Relaxed structures: Pnma NiSi(011) on I4/mcm Ta2Ni(101)

3 cells of NiSi(011) on 4 of Ta2Ni(101), with [100] along [1-1-1]; the film is strained by −0.1% and −2.7% in the plane and +1.6% along its normal. The learned potential PET-MAD placed the film on the substrate, for up to three pairs of terminations. DFT then relaxed up to 6 Å on each side of the interface, with the rest of the substrate held and the rest of the film rigid, and the same atoms of each slab alone.

The interface (88 Ni, 60 Si and 56 Ta atoms), relaxed in r2SCAN+rVV10:
204
Lattice="4.9849 0 0 -0.3024 19.382 0 0 0 40.32" pbc="T T F"
Ta 4.051 0.545 6.987
Ta 0.237 5.39 6.987
Ta 1.407 10.236 6.987
Ta 2.578 15.082 6.987
Ni 1.558 1.138 7.125
Ni 2.728 5.984 7.125
Ni 3.899 10.829 7.125
Ni 0.085 15.675 7.125
Ta 2.789 3.408 7.604
Ta 3.959 8.253 7.604
Ta 0.145 13.099 7.604
Ta 1.316 17.944 7.604
Ta 0.21 2.835 8.688
Ta 1.381 7.68 8.688
Ta 2.551 12.526 8.688
Ta 3.722 17.372 8.688
Ni 0.317 0.24 9.05
Ni 1.487 5.085 9.05
Ni 2.658 9.931 9.05
Ni 3.828 14.776 9.05
Ta 2.774 0.937 9.359
Ta 3.945 5.782 9.359
Ta 0.131 10.628 9.359
Ta 1.301 15.473 9.359
Ta 2.792 3.421 10.583
Ta 3.963 8.267 10.583
Ta 0.148 13.112 10.583
Ta 1.319 17.958 10.583
Ni 0.292 4.159 10.918
Ni 1.462 9.005 10.918
Ni 2.633 13.85 10.918
Ni 3.804 18.696 10.918
Ta 0.397 1.568 11.28
Ta 1.568 6.414 11.28
Ta 2.738 11.259 11.28
Ta 3.909 16.105 11.28
Ta 2.818 0.97 12.465
Ta 3.988 5.816 12.465
Ta 0.174 10.661 12.465
Ta 1.345 15.507 12.465
Ni 4.097 3.225 12.811
Ni 0.283 8.071 12.811
Ni 1.453 12.916 12.811
Ni 2.624 17.762 12.811
Ta 1.605 3.939 13.157
Ta 2.775 8.785 13.157
Ta 3.946 13.63 13.157
Ta 0.132 18.476 13.157
Ta 3.981 16.119 14.347
Ta 0.45 1.591 14.382
Ta 1.634 6.427 14.363
Ta 2.774 11.283 14.368
Ni 2.933 2.32 14.727
Ni 4.106 7.151 14.703
Ni 0.279 11.997 14.713
Ni 1.469 16.848 14.688
Ta 4.223 4.569 15.1
Ta 0.388 9.418 15.07
Ta 1.567 14.257 15.073
Ta 2.76 19.111 15.079
Ta 1.666 3.985 16.346
Ta 2.815 8.825 16.273
Ta 3.991 13.644 16.274
Ta 0.207 18.493 16.3
Ni 1.771 1.373 16.635
Ni 2.95 6.255 16.649
Ni 4.069 11.088 16.634
Ni 0.32 15.934 16.619
Ta 2.791 16.651 16.846
Ta 4.253 2.128 16.937
Ta 0.418 6.957 16.882
Ta 1.575 11.832 16.934
Ta 0.398 9.47 18.144
Ta 1.606 14.291 18.201
Ta 2.791 19.108 18.21
Ta 4.196 4.592 18.268
Ni 4.065 14.98 18.396
Ni 0.627 0.36 18.527
Ni 1.771 5.382 18.504
Ni 2.874 10.127 18.531
Ta 1.832 2.631 18.883
Ta 3.037 7.642 18.886
Ta 3.948 12.396 18.922
Ta 0.378 17.247 18.95
Si 2.807 16.63 19.418
Si 0.493 7.191 19.489
Si 4.233 1.721 19.551
Si 1.31 11.399 19.636
Si 0.07 14.573 20.323
Si 0.967 4.687 20.381
Ni 1.958 0.339 20.625
Ni 4.314 10.035 20.607
Ni 1.768 9.309 20.734
Ni 4.145 19.062 20.729
Ni 4.262 3.414 20.934
Ni 1.788 13.172 20.88
Ni 1.935 6.624 21.053
Ni 4.368 6.09 21.218
Ni 4.169 16.525 21.188
Ni 1.659 15.834 21.263
Ni 1.808 2.844 21.433
Ni 4.308 12.641 21.398
Si 3.49 8.15 21.734
Si 2.663 11.162 21.825
Si 2.453 17.901 21.772
Si 3.516 1.432 21.95
Si 2.794 4.753 22.045
Si 3.272 14.511 22.028
Si 0.32 9.595 22.64
Si 0.594 19.311 22.641
Si 0.216 3.073 22.994
Si 0.932 6.33 22.991
Si 0.94 12.751 22.961
Si 0.137 16.01 23.069
Ni 1.933 1.749 23.719
Ni 1.869 8.269 23.672
Ni 4.228 11.442 23.682
Ni 4.097 17.939 23.673
Ni 4.29 5.039 23.779
Ni 1.781 14.713 23.783
Ni 4.351 7.729 23.934
Ni 1.736 10.869 24.016
Ni 1.643 17.418 23.995
Ni 4.445 1.182 24.065
Ni 1.816 4.419 24.088
Ni 4.268 14.094 24.068
Si 2.729 6.412 24.838
Si 3.421 9.6 24.815
Si 2.501 19.291 24.84
Si 3.468 3.104 24.88
Si 2.646 12.776 24.867
Si 3.286 16.079 24.859
Si 1.02 1.568 25.803
Si 0.269 4.803 25.8
Si 0.919 8.029 25.803
Si 0.168 11.263 25.8
Si 0.818 14.489 25.803
Si 0.067 17.724 25.8
Ni 4.375 0.257 26.611
Ni 1.929 3.493 26.609
Ni 4.274 6.718 26.611
Ni 1.828 9.954 26.609
Ni 4.173 13.179 26.611
Ni 1.728 16.415 26.609
Ni 4.434 2.938 26.952
Ni 1.795 6.158 26.955
Ni 4.333 9.398 26.952
Ni 1.694 12.619 26.955
Ni 4.232 15.859 26.952
Ni 1.594 19.079 26.955
Si 2.803 1.626 27.761
Si 3.458 4.853 27.763
Si 2.702 8.087 27.761
Si 3.358 11.313 27.763
Si 2.601 14.547 27.761
Si 3.257 17.774 27.763
Si 0.341 0.073 28.691
Si 0.995 3.298 28.694
Si 0.241 6.533 28.691
Si 0.894 9.759 28.694
Si 0.14 12.994 28.691
Si 0.793 16.219 28.694
Ni 4.357 1.988 29.497
Ni 1.893 5.223 29.497
Ni 4.256 8.449 29.497
Ni 1.792 11.683 29.497
Ni 4.156 14.909 29.497
Ni 1.691 18.144 29.497
Ni 1.86 1.428 29.83
Ni 4.416 4.666 29.828
Ni 1.759 7.889 29.83
Ni 4.315 11.127 29.828
Ni 1.659 14.35 29.83
Ni 4.215 17.587 29.828
Si 3.511 0.117 30.623
Si 2.795 3.35 30.627
Si 3.411 6.578 30.623
Si 2.695 9.81 30.627
Si 3.31 13.039 30.623
Si 2.594 16.271 30.627
Si 0.323 1.712 31.634
Si 0.965 4.931 31.639
Si 0.223 8.173 31.634
Si 0.864 11.392 31.639
Si 0.122 14.634 31.634
Si 0.763 17.852 31.639
Ni 2.001 0.408 32.379
Ni 4.301 3.634 32.385
Ni 1.9 6.868 32.379
Ni 4.201 10.095 32.385
Ni 1.8 13.329 32.379
Ni 4.1 16.555 32.385
Ni 4.359 6.248 32.63
Ni 4.259 12.709 32.63
Ni 4.158 19.169 32.63
Ni 1.875 3.01 32.652
Ni 1.774 9.471 32.652
Ni 1.673 15.932 32.652
Si 3.577 1.727 33.391
Si 2.693 4.967 33.384
Si 3.477 8.188 33.391
Si 2.592 11.427 33.384
Si 3.376 14.649 33.391
Si 2.491 17.888 33.384

The strained slab of Pnma NiSi(011) alone (60 Ni and 60 Si atoms), relaxed in r2SCAN+rVV10:
120
Lattice="4.9849 0 0 -0.3024 19.382 0 0 0 26.88" pbc="T T F"
Si 0.252 1.501 6.758
Si 1.046 4.727 6.759
Si 0.151 7.962 6.758
Si 0.946 11.188 6.759
Si 0.051 14.423 6.758
Si 0.845 17.648 6.759
Ni 1.957 0.216 7.552
Ni 4.367 3.441 7.57
Ni 1.856 6.677 7.552
Ni 4.266 9.902 7.57
Ni 1.755 13.138 7.552
Ni 4.165 16.362 7.57
Ni 1.837 2.813 7.798
Ni 4.413 6.046 7.794
Ni 1.736 9.274 7.798
Ni 4.312 12.507 7.794
Ni 1.635 15.734 7.798
Ni 4.212 18.967 7.794
Si 3.519 1.51 8.564
Si 2.763 4.748 8.56
Si 3.418 7.971 8.564
Si 2.662 11.209 8.56
Si 3.317 14.432 8.564
Si 2.561 17.669 8.56
Si 0.333 3.091 9.562
Si 0.929 6.321 9.556
Si 0.232 9.551 9.562
Si 0.828 12.782 9.556
Si 0.131 16.012 9.562
Si 0.727 19.243 9.556
Ni 1.969 1.776 10.371
Ni 4.312 5.003 10.371
Ni 1.869 8.237 10.371
Ni 4.211 11.463 10.371
Ni 1.768 14.697 10.371
Ni 4.11 17.924 10.371
Ni 4.462 1.215 10.708
Ni 1.841 4.442 10.708
Ni 4.361 7.676 10.708
Ni 1.741 10.903 10.707
Ni 4.261 14.137 10.708
Ni 1.64 17.364 10.707
Si 3.498 3.136 11.508
Si 2.736 6.37 11.508
Si 3.397 9.597 11.508
Si 2.635 12.831 11.508
Si 3.296 16.057 11.508
Si 2.534 19.291 11.508
Si 1.031 1.574 12.462
Si 0.28 4.809 12.459
Si 0.93 8.035 12.462
Si 0.179 11.27 12.459
Si 0.829 14.496 12.462
Si 0.078 17.73 12.459
Ni 4.386 0.264 13.27
Ni 1.941 3.5 13.267
Ni 4.285 6.724 13.27
Ni 1.84 9.96 13.267
Ni 4.185 13.185 13.27
Ni 1.739 16.421 13.267
Ni 4.445 2.944 13.611
Ni 1.806 6.164 13.614
Ni 4.344 9.405 13.611
Ni 1.706 12.625 13.614
Ni 4.243 15.865 13.611
Ni 1.605 19.086 13.614
Si 2.814 1.633 14.42
Si 3.47 4.859 14.422
Si 2.713 8.093 14.42
Si 3.369 11.32 14.422
Si 2.612 14.554 14.42
Si 3.268 17.78 14.422
Si 0.353 0.079 15.35
Si 0.252 6.54 15.35
Si 0.151 13 15.35
Si 1.006 3.304 15.353
Si 0.905 9.765 15.353
Si 0.804 16.226 15.353
Ni 4.369 1.994 16.156
Ni 1.904 5.229 16.156
Ni 4.268 8.455 16.156
Ni 1.803 11.69 16.156
Ni 4.167 14.916 16.156
Ni 1.702 18.15 16.156
Ni 1.871 1.435 16.489
Ni 4.427 4.673 16.487
Ni 1.77 7.895 16.489
Ni 4.327 11.133 16.487
Ni 1.67 14.356 16.489
Ni 4.226 17.594 16.487
Si 3.523 0.124 17.282
Si 2.807 3.356 17.286
Si 3.422 6.584 17.282
Si 2.706 9.817 17.286
Si 3.321 13.045 17.282
Si 2.605 16.277 17.286
Si 0.335 1.719 18.293
Si 0.976 4.937 18.298
Si 0.234 8.179 18.293
Si 0.875 11.398 18.298
Si 0.133 14.64 18.293
Si 0.775 17.859 18.298
Ni 2.012 0.414 19.038
Ni 4.313 3.641 19.043
Ni 1.912 6.875 19.038
Ni 4.212 10.101 19.043
Ni 1.811 13.335 19.038
Ni 4.111 16.562 19.043
Ni 1.886 3.017 19.311
Ni 4.371 6.255 19.289
Ni 1.785 9.477 19.311
Ni 4.27 12.715 19.289
Ni 1.685 15.938 19.311
Ni 4.169 19.176 19.289
Si 2.704 4.973 20.043
Si 2.603 11.434 20.043
Si 2.502 17.895 20.043
Si 3.589 1.734 20.05
Si 3.488 8.194 20.05
Si 3.387 14.655 20.05

The interface (88 Ni, 60 Si and 56 Ta atoms), relaxed in r2SCAN+rVV10:
204
Lattice="4.9849 0 0 -0.3024 19.382 0 0 0 40.32" pbc="T T F"
Ni 1.544 1.337 6.708
Ni 2.714 6.183 6.708
Ni 3.885 11.028 6.708
Ni 0.071 15.873 6.708
Ta 2.782 3.497 7.205
Ta 3.953 8.342 7.205
Ta 0.139 13.188 7.205
Ta 1.309 18.033 7.205
Ta 0.212 2.803 8.254
Ta 1.383 7.649 8.254
Ta 2.553 12.494 8.254
Ta 3.724 17.34 8.254
Ni 0.302 0.237 8.49
Ni 1.472 5.083 8.49
Ni 2.643 9.928 8.49
Ni 3.813 14.774 8.49
Ta 2.859 0.952 8.752
Ta 4.03 5.798 8.752
Ta 0.216 10.643 8.752
Ta 1.386 15.489 8.752
Ta 2.793 3.443 10.078
Ta 3.964 8.288 10.078
Ta 0.15 13.134 10.078
Ta 1.32 17.979 10.078
Ni 0.293 4.166 10.399
Ni 1.464 9.012 10.399
Ni 2.635 13.857 10.399
Ni 3.805 18.703 10.399
Ta 0.4 1.552 10.767
Ta 1.57 6.398 10.767
Ta 2.741 11.243 10.767
Ta 3.912 16.089 10.767
Ta 2.818 0.97 11.948
Ta 3.988 5.816 11.948
Ta 0.174 10.661 11.948
Ta 1.345 15.507 11.948
Ni 4.097 3.225 12.294
Ni 0.283 8.071 12.294
Ni 1.453 12.916 12.294
Ni 2.624 17.762 12.294
Ta 1.605 3.939 12.64
Ta 2.775 8.785 12.64
Ta 3.946 13.63 12.64
Ta 0.132 18.476 12.64
Ta 0.434 1.589 13.85
Ta 1.605 6.435 13.85
Ta 2.775 11.28 13.85
Ta 3.946 16.126 13.85
Ni 2.915 2.32 14.161
Ni 4.11 7.156 14.231
Ni 0.297 12.005 14.211
Ni 1.468 16.815 14.183
Ta 2.714 19.099 14.504
Ta 4.175 4.597 14.563
Ta 0.416 9.411 14.559
Ta 1.567 14.252 14.577
Ta 0.153 18.505 15.605
Ta 1.619 4.022 15.716
Ta 2.861 8.8 15.76
Ta 3.996 13.688 15.774
Ni 1.738 1.382 16.014
Ni 4.149 11.076 16.104
Ni 0.294 15.909 16.121
Ni 2.914 6.264 16.188
Ta 4.187 2.138 16.371
Ta 0.448 6.941 16.514
Ta 1.631 11.809 16.475
Ta 2.75 16.613 16.461
Ta 2.736 19.133 17.637
Ta 4.173 4.59 17.655
Ta 0.577 9.393 17.715
Ni 0.499 0.497 17.799
Ni 3.066 10.068 17.942
Ta 1.564 14.274 17.967
Ni 4.044 15.007 18.041
Ni 1.703 5.249 18.086
Ta 1.741 2.637 18.18
Ta 0.274 17.502 18.151
Ta 4.186 12.406 18.318
Ta 3.1 7.617 18.504
Ta 4.128 1.857 19.383
Ta 1.709 11.479 19.37
Ta 2.668 16.732 19.41
Ta 0.626 6.934 19.605
Si 1.614 0.323 19.82
Si 2.779 4.307 19.881
Si 4.356 10.065 19.931
Si 0.304 4.134 20
Si 0.089 15.894 19.95
Si 0.53 13.504 20.438
Ni 1.406 9.05 20.841
Ni 3.742 18.769 20.798
Ni 1.658 2.45 21.006
Ni 3.913 12.05 21.092
Ni 3.93 5.755 21.155
Ni 4.001 8.294 21.285
Ni 1.242 17.983 21.315
Ni 1.563 15.321 21.394
Ni 1.452 5.147 21.636
Ni 4.014 14.826 21.64
Ni 4.132 1.982 21.79
Ni 1.369 11.602 21.776
Si 2.252 7.186 21.985
Si 3.058 16.864 22.116
Si 2.514 0.52 22.18
Si 3.041 10.179 22.171
Si 3.09 3.83 22.328
Si 2.424 13.429 22.253
Si 0.522 8.682 23.009
Si -0.23 18.403 23.013
Si 0.82 2.171 23.192
Si 4.855 5.427 23.221
Si 4.707 11.833 23.246
Si 0.531 15.067 23.33
Ni 4.08 0.849 24.023
Ni 3.923 7.357 23.967
Ni 1.471 10.516 24.022
Ni 1.408 17.053 23.969
Ni 1.585 4.142 24.055
Ni 3.84 13.797 24.074
Ni 1.46 6.79 24.215
Ni 1.588 0.288 24.311
Ni 4.114 3.496 24.311
Ni 3.978 9.951 24.328
Ni 1.368 13.145 24.325
Ni 3.902 16.485 24.253
Si 2.471 2.22 25.148
Si 3.13 5.479 25.12
Si 2.329 8.666 25.124
Si 2.271 15.154 25.132
Si 2.958 18.372 25.121
Si 3.026 11.87 25.161
Si 0.014 0.659 26.084
Si 0.664 3.885 26.087
Si -0.087 7.12 26.084
Si 0.563 10.346 26.087
Si -0.188 13.58 26.084
Si 0.462 16.806 26.087
Ni 4.019 2.575 26.895
Ni 1.574 5.811 26.893
Ni 3.919 9.035 26.895
Ni 1.473 12.271 26.893
Ni 3.818 15.496 26.895
Ni 1.372 18.732 26.893
Ni 1.541 2.014 27.239
Ni 4.078 5.255 27.236
Ni 1.44 8.475 27.239
Ni 3.977 11.716 27.236
Ni 1.339 14.936 27.239
Ni 3.877 18.176 27.236
Si 3.204 0.709 28.047
Si 2.447 3.943 28.045
Si 3.103 7.17 28.047
Si 2.346 10.404 28.045
Si 3.002 13.63 28.047
Si 2.245 16.865 28.045
Si -0.014 2.39 28.975
Si 0.639 5.615 28.979
Si -0.115 8.851 28.975
Si 0.538 12.076 28.979
Si -0.216 15.311 28.975
Si 0.438 18.536 28.979
Ni 1.638 1.079 29.781
Ni 4.002 4.305 29.781
Ni 1.537 7.54 29.781
Ni 3.901 10.766 29.781
Ni 1.436 14.001 29.781
Ni 3.8 17.227 29.781
Ni 4.161 0.523 30.112
Ni 1.505 3.745 30.114
Ni 4.061 6.983 30.112
Ni 1.404 10.206 30.114
Ni 3.96 13.444 30.112
Ni 1.303 16.667 30.114
Si 3.156 2.434 30.908
Si 2.44 5.667 30.912
Si 3.055 8.895 30.908
Si 2.339 12.127 30.912
Si 2.954 15.356 30.908
Si 2.238 18.588 30.912
Si 0.71 0.787 31.923
Si -0.032 4.029 31.918
Si 0.61 7.248 31.923
Si -0.133 10.49 31.918
Si 0.509 13.709 31.923
Si -0.234 16.951 31.918
Ni 1.646 2.725 32.663
Ni 3.946 5.951 32.669
Ni 1.545 9.186 32.663
Ni 3.845 12.412 32.669
Ni 1.444 15.646 32.663
Ni 3.744 18.873 32.669
Ni 4.105 2.105 32.914
Ni 1.519 5.327 32.936
Ni 4.004 8.565 32.914
Ni 1.419 11.788 32.936
Ni 3.903 15.026 32.914
Ni 1.318 18.249 32.936
Si 2.438 0.823 33.669
Si 3.222 4.045 33.675
Si 2.337 7.284 33.669
Si 3.121 10.505 33.675
Si 2.237 13.745 33.669
Si 3.02 16.966 33.675

The interface (88 Ni, 60 Si and 56 Ta atoms), relaxed in r2SCAN+rVV10:
204
Lattice="4.9849 0 0 -0.3024 19.382 0 0 0 40.32" pbc="T T F"
Ta 0.196 2.824 6.793
Ta 1.367 7.67 6.793
Ta 2.537 12.515 6.793
Ta 3.708 17.36 6.793
Ta 3.895 0.502 7.755
Ta 0.081 5.347 7.755
Ta 1.252 10.193 7.755
Ta 2.422 15.038 7.755
Ni 1.473 1.183 7.997
Ni 2.644 6.028 7.997
Ni 3.815 10.874 7.997
Ni 0 15.719 7.997
Ta 2.753 3.473 8.25
Ta 3.924 8.319 8.25
Ta 0.11 13.164 8.25
Ta 1.28 18.01 8.25
Ta 0.168 2.844 9.588
Ta 1.339 7.689 9.588
Ta 2.509 12.535 9.588
Ta 3.68 17.38 9.588
Ni 0.302 0.225 9.887
Ni 1.473 5.07 9.887
Ni 2.643 9.916 9.887
Ni 3.814 14.761 9.887
Ta 2.782 0.95 10.267
Ta 3.953 5.795 10.267
Ta 0.139 10.641 10.267
Ta 1.309 15.486 10.267
Ta 2.782 3.434 11.463
Ta 3.953 8.279 11.463
Ta 0.139 13.125 11.463
Ta 1.309 17.97 11.463
Ni 0.29 4.156 11.798
Ni 1.46 9.001 11.798
Ni 2.631 13.847 11.798
Ni 3.802 18.692 11.798
Ta 0.392 1.556 12.136
Ta 1.562 6.402 12.136
Ta 2.733 11.247 12.136
Ta 3.904 16.093 12.136
Ta 2.818 0.97 13.345
Ta 3.988 5.816 13.345
Ta 0.174 10.661 13.345
Ta 1.345 15.507 13.345
Ni 4.097 3.225 13.692
Ni 0.283 8.071 13.692
Ni 1.453 12.916 13.692
Ni 2.624 17.762 13.692
Ta 2.772 8.789 14.032
Ta 3.947 13.617 14.04
Ta 0.134 18.49 14.038
Ta 1.619 3.927 14.074
Ta 1.611 6.437 15.244
Ta 3.956 16.121 15.204
Ta 0.471 1.607 15.268
Ta 2.776 11.288 15.253
Ni 2.963 2.337 15.644
Ni 4.097 7.146 15.565
Ni 0.271 11.978 15.601
Ni 1.45 16.846 15.555
Ta 0.363 9.422 15.944
Ta 2.77 19.114 15.939
Ta 4.254 4.561 16.01
Ta 1.55 14.242 15.952
Ta 2.802 8.899 17.023
Ta 3.966 13.585 17.119
Ta 0.213 18.532 17.113
Ta 1.704 4.016 17.35
Ni 0.289 15.906 17.43
Ni 1.854 1.336 17.521
Ni 2.951 6.25 17.461
Ni 4.089 11.079 17.611
Ta 2.749 16.646 17.712
Ta 0.404 7.008 17.77
Ta 1.606 11.748 17.835
Ta 4.415 2.068 17.868
Ta 0.443 9.485 19.041
Ta 4.234 4.561 19.127
Ta 1.45 14.227 19.069
Ni 3.994 14.947 19.146
Ta 2.864 19.079 19.093
Si 3.012 7.702 19.21
Si 0.176 17.181 19.346
Si 2.223 2.387 19.434
Ni 1.713 5.744 19.427
Ni 0.637 0.31 19.494
Ni 2.873 9.985 19.532
Si 3.654 12.46 19.546
Si 2.516 16.222 20.371
Ni 4.238 2.05 20.697
Ni 1.677 11.779 20.78
Ni 1.836 4.001 20.996
Ni 4.357 8.151 21.018
Si 3.198 6.116 21.075
Ni 1.487 18.119 21.125
Ni 1.856 7.918 21.203
Ni 4.136 11.066 21.291
Ni 1.947 1.281 21.359
Ni 4.205 14.882 21.398
Ni 4.028 17.505 21.407
Si 0.651 6.113 21.647
Ni 1.717 14.35 21.618
Ni 4.305 4.357 21.724
Si 0.07 0.175 21.847
Si 0.875 9.822 21.897
Si 0.084 12.904 22.105
Si 0.722 16.252 22.219
Si 0.75 2.764 22.437
Si 2.58 11.309 22.947
Si 3.417 1.636 23.017
Si 2.553 4.673 23.148
Si 3.367 8.066 23.058
Si 2.469 17.772 23.125
Si 3.26 14.433 23.286
Ni 1.708 6.704 23.822
Ni 1.785 0.323 23.891
Ni 4.25 9.987 23.861
Ni 1.589 13.149 23.945
Ni 4.129 16.433 23.935
Ni 4.305 3.478 24.025
Ni 4.187 6.11 24.119
Ni 1.758 9.392 24.101
Ni 4.002 19.105 24.141
Ni 4.119 12.558 24.271
Ni 1.645 15.848 24.276
Ni 1.821 2.917 24.418
Si 0.868 4.907 25.048
Si 0.131 8.053 24.961
Si 0.819 11.258 25.037
Si 0.664 17.804 25.033
Si 0.183 1.573 25.086
Si 0.029 14.514 25.08
Si 2.753 0.044 25.999
Si 3.403 3.27 26.002
Si 2.652 6.505 25.999
Si 3.302 9.731 26.002
Si 2.551 12.966 25.999
Si 3.201 16.191 26.002
Ni 1.774 1.959 26.81
Ni 4.313 5.196 26.808
Ni 1.673 8.42 26.81
Ni 4.212 11.656 26.808
Ni 1.572 14.881 26.81
Ni 4.111 18.117 26.808
Ni 4.28 1.399 27.154
Ni 1.832 4.64 27.151
Ni 4.179 7.86 27.154
Ni 1.732 11.1 27.151
Ni 4.078 14.321 27.154
Ni 1.631 17.561 27.151
Si 0.958 0.094 27.962
Si 0.201 3.328 27.96
Si 0.857 6.555 27.962
Si 0.1 9.789 27.96
Si 0.756 13.015 27.962
Si 0 16.25 27.96
Si 2.725 1.775 28.89
Si 3.378 5 28.893
Si 2.624 8.236 28.89
Si 3.277 11.461 28.893
Si 2.523 14.696 28.89
Si 3.177 17.921 28.893
Ni 4.377 0.464 29.696
Ni 1.756 3.69 29.696
Ni 4.276 6.925 29.696
Ni 1.655 10.151 29.696
Ni 4.175 13.385 29.696
Ni 1.554 16.611 29.696
Ni 4.244 3.13 30.029
Ni 1.815 6.368 30.027
Ni 4.143 9.591 30.029
Ni 1.714 12.829 30.027
Ni 4.042 16.052 30.029
Ni 1.613 19.29 30.027
Si 0.91 1.819 30.822
Si 0.194 5.052 30.826
Si 0.809 8.28 30.822
Si 0.093 11.512 30.826
Si 0.708 14.741 30.822
Si -0.008 17.973 30.826
Si 3.449 0.172 31.838
Si 2.707 3.414 31.833
Si 3.349 6.633 31.838
Si 2.606 9.875 31.833
Si 3.248 13.094 31.838
Si 2.505 16.336 31.833
Ni 4.385 2.11 32.578
Ni 1.7 5.336 32.584
Ni 4.284 8.57 32.578
Ni 1.599 11.797 32.584
Ni 4.183 15.031 32.578
Ni 1.498 18.258 32.584
Ni 1.859 1.49 32.829
Ni 1.758 7.95 32.829
Ni 1.657 14.411 32.829
Ni 4.258 4.712 32.851
Ni 4.158 11.173 32.851
Ni 4.057 17.634 32.851
Si 0.192 0.208 33.583
Si 0.976 3.429 33.59
Si 0.092 6.669 33.583
Si 0.875 9.89 33.59
Si -0.009 13.129 33.583
Si 0.774 16.351 33.59
